Relaxed surfaces of GaFeCo2 (Fm-3m)

Miller indices refer to the conventional cell with roughly a = 5.7 Å. A slab's termination, or an adsorbate's site, needn't be the most stable one. Unless it was free, the lattice is the bulk crystal's, which may come from another functional.

A (110) slab (10 Co, 5 Fe and 5 Ga atoms, net moment 26 μB), relaxed in RPBE:
20
Lattice="4.0811 0 0 0 5.7715 0 0 0 22.3021" pbc="T T F"
Ga 0 0 6.902
Co 2.041 1.42 7.148
Fe 0 2.886 7.131
Co 2.041 4.352 7.148
Fe 2.041 0 9.107
Co 0 1.432 9.09
Ga 2.041 2.886 9.134
Co 0 4.34 9.09
Ga 0 0 11.151
Co 2.041 1.441 11.151
Fe 0 2.886 11.151
Co 2.041 4.33 11.151
Fe 2.041 0 13.195
Co 0 1.432 13.213
Ga 2.041 2.886 13.169
Co 0 4.34 13.213
Co 2.041 1.42 15.154
Fe 0 2.886 15.171
Co 2.041 4.352 15.154
Ga 0 0 15.4

A (110) slab with C added as an adsorbate (1 C, 20 Co, 10 Fe and 10 Ga atoms, net moment 50.3 μB), relaxed in RPBE with the first 24 atoms held:
41
Lattice="4.0811 5.7715 0 -4.0811 5.7715 0 0 0 22.3021" pbc="T T F"
Ga 0 0 5.652
Ga 0 5.772 5.652
Fe 0 2.886 5.881
Co -2.041 4.352 5.898
Co 2.041 4.352 5.898
Co -2.041 7.191 5.898
Co 2.041 7.191 5.898
Fe 0 8.657 5.881
Co 0 1.432 7.84
Co 0 4.34 7.84
Co 0 7.203 7.84
Co 0 10.111 7.84
Ga -2.041 2.886 7.884
Ga 2.041 2.886 7.884
Fe -2.041 5.772 7.857
Fe 2.041 5.772 7.857
Ga 0 0 9.901
Fe 0 2.886 9.901
Co -2.041 4.33 9.901
Co 2.041 4.33 9.901
Ga 0 5.772 9.901
Co -2.041 7.213 9.901
Co 2.041 7.213 9.901
Fe 0 8.657 9.901
Ga -2.041 2.886 11.904
Ga 2.039 2.886 11.942
Fe -2.041 5.732 11.915
Fe 2.04 5.811 11.915
Co 0.016 1.433 11.976
Co 0.016 4.338 11.976
Co -0.018 7.205 11.976
Co -0.018 10.11 11.976
Co -2.045 4.287 13.895
Co 2.036 4.567 13.945
Co -2.045 6.975 13.945
Co 2.036 7.256 13.895
Fe 0.022 2.886 13.986
Fe -0.03 8.657 13.986
Ga -0.004 5.771 14.185
Ga 4.077 5.772 14.185
C 2.037 2.886 14.48

A (110) slab with O added as an adsorbate (20 Co, 10 Fe, 10 Ga and 1 O atoms, net moment 52.2 μB), relaxed in RPBE with the first 24 atoms held:
41
Lattice="4.0811 5.7715 0 -4.0811 5.7715 0 0 0 22.3021" pbc="T T F"
Ga 0 0 5.652
Ga 0 5.772 5.652
Fe 0 2.886 5.881
Co -2.041 4.352 5.898
Co 2.041 4.352 5.898
Co -2.041 7.191 5.898
Co 2.041 7.191 5.898
Fe 0 8.657 5.881
Co 0 1.432 7.84
Co 0 4.34 7.84
Co 0 7.203 7.84
Co 0 10.111 7.84
Ga -2.041 2.886 7.884
Ga 2.041 2.886 7.884
Fe -2.041 5.772 7.857
Fe 2.041 5.772 7.857
Ga 0 0 9.901
Fe 0 2.886 9.901
Co -2.041 4.33 9.901
Co 2.041 4.33 9.901
Ga 0 5.772 9.901
Co -2.041 7.213 9.901
Co 2.041 7.213 9.901
Fe 0 8.657 9.901
Ga -2.012 2.886 11.921
Fe -2.025 5.779 11.941
Fe 2.056 5.764 11.941
Ga -2.027 8.657 11.896
Co 0.018 1.436 11.969
Co 0.018 4.335 11.969
Co 0.008 7.214 11.958
Co 0.008 10.1 11.958
Co -2.025 4.364 13.896
Co 2.056 7.179 13.896
Fe 0.084 8.657 13.947
Fe -0.057 2.886 14.017
Co 2.034 4.32 13.952
Co -2.047 7.223 13.952
Ga -0.007 5.818 14.104
Ga -0.007 11.496 14.104
O 1.549 2.886 15.083

A (110) slab with O added as an adsorbate (20 Co, 10 Fe, 10 Ga and 1 O atoms, net moment 52.5 μB), relaxed in RPBE with the first 24 atoms held:
41
Lattice="4.0811 5.7715 0 -4.0811 5.7715 0 0 0 22.3021" pbc="T T F"
Ga 0 0 5.652
Ga 0 5.772 5.652
Fe 0 2.886 5.881
Co -2.041 4.352 5.898
Co 2.041 4.352 5.898
Co -2.041 7.191 5.898
Co 2.041 7.191 5.898
Fe 0 8.657 5.881
Co 0 1.432 7.84
Co 0 4.34 7.84
Co 0 7.203 7.84
Co 0 10.111 7.84
Ga -2.041 2.886 7.884
Ga 2.041 2.886 7.884
Fe -2.041 5.772 7.857
Fe 2.041 5.772 7.857
Ga 0 0 9.901
Fe 0 2.886 9.901
Co -2.041 4.33 9.901
Co 2.041 4.33 9.901
Ga 0 5.772 9.901
Co -2.041 7.213 9.901
Co 2.041 7.213 9.901
Fe 0 8.657 9.901
Ga -2.041 2.886 11.915
Ga 2.041 2.886 11.892
Fe -2.041 5.759 11.938
Fe 2.041 5.784 11.938
Co 0.011 1.444 11.97
Co 0.011 4.327 11.97
Co -0.011 7.216 11.97
Co -0.011 10.099 11.97
Co -2.041 4.325 13.899
Co 2.041 4.393 13.933
Co -2.041 7.15 13.933
Co 2.041 7.218 13.899
Fe -0.003 2.886 14.017
Fe 0.003 8.657 14.017
Ga 0 0 14.106
Ga 0 5.772 14.106
O 2.041 2.885 15.033

A (110) slab (20 Co, 10 Fe and 10 Ga atoms, net moment 51.7 μB), relaxed in RPBE with the first 24 atoms held:
40
Lattice="4.0811 5.7715 0 -4.0811 5.7715 0 0 0 22.3021" pbc="T T F"
Ga 0 0 5.652
Ga 0 5.772 5.652
Fe 0 2.886 5.881
Co -2.041 4.352 5.898
Co 2.041 4.352 5.898
Co -2.041 7.191 5.898
Co 2.041 7.191 5.898
Fe 0 8.657 5.881
Co 0 1.432 7.84
Co 0 4.34 7.84
Co 0 7.203 7.84
Co 0 10.111 7.84
Ga -2.041 2.886 7.884
Ga 2.041 2.886 7.884
Fe -2.041 5.772 7.857
Fe 2.041 5.772 7.857
Ga 0 0 9.901
Fe 0 2.886 9.901
Co -2.041 4.33 9.901
Co 2.041 4.33 9.901
Ga 0 5.772 9.901
Co -2.041 7.213 9.901
Co 2.041 7.213 9.901
Fe 0 8.657 9.901
Ga -2.034 2.886 11.916
Fe -2.036 5.772 11.944
Fe 2.045 5.771 11.944
Ga -2.035 8.657 11.916
Co 0.005 1.432 11.961
Co 0.005 4.34 11.961
Co 0.005 7.203 11.961
Co 0.005 10.111 11.961
Fe 0.008 2.886 13.919
Co -2.035 4.353 13.899
Co 2.046 4.351 13.899
Co -2.035 7.192 13.899
Co 2.046 7.19 13.899
Fe 0.006 8.657 13.92
Ga -4.075 5.77 14.151
Ga 0.006 5.773 14.151
